Relaxed crystal structures

Pb4SnTeS4 (R3m), relaxed in HSE06+D3:
{"group": "R3m", "cell": {"a": 4.207, "c": 51.404}, "sites": [["Pb", "3a", 0, 0, 0], ["Pb", "3a", 0, 0, 0.1945], ["Pb", "3a", 0, 0, 0.398], ["Pb", "3a", 0, 0, 0.7963], ["Sn", "3a", 0, 0, 0.5902], ["Te", "3a", 0, 0, 0.294], ["S", "3a", 0, 0, 0.0973], ["S", "3a", 0, 0, 0.4956], ["S", "3a", 0, 0, 0.699], ["S", "3a", 0, 0, 0.894]]}

Zn5Se4S (R3m), relaxed in HSE06+D3:
{"group": "R3m", "cell": {"a": 3.937, "c": 48.271}, "sites": [["Zn", "3a", 0, 0, 0], ["Zn", "3a", 0, 0, 0.1978], ["Zn", "3a", 0, 0, 0.3956], ["Zn", "3a", 0, 0, 0.5988], ["Zn", "3a", 0, 0, 0.7968], ["Se", "3a", 0, 0, 0.1474], ["Se", "3a", 0, 0, 0.5485], ["Se", "3a", 0, 0, 0.7464], ["Se", "3a", 0, 0, 0.9495], ["S", "3a", 0, 0, 0.3475]]}

ZnS (R3m), relaxed in HSE06+D3:
{"group": "R3m", "cell": {"a": 3.786, "c": 46.512}, "sites": [["Zn", "3a", 0, 0, 0], ["Zn", "3a", 0, 0, 0.1334], ["Zn", "3a", 0, 0, 0.2667], ["Zn", "3a", 0, 0, 0.4001], ["Zn", "3a", 0, 0, 0.5335], ["S", "3a", 0, 0, 0.05], ["S", "3a", 0, 0, 0.1834], ["S", "3a", 0, 0, 0.3166], ["S", "3a", 0, 0, 0.45], ["S", "3a", 0, 0, 0.5834]]}
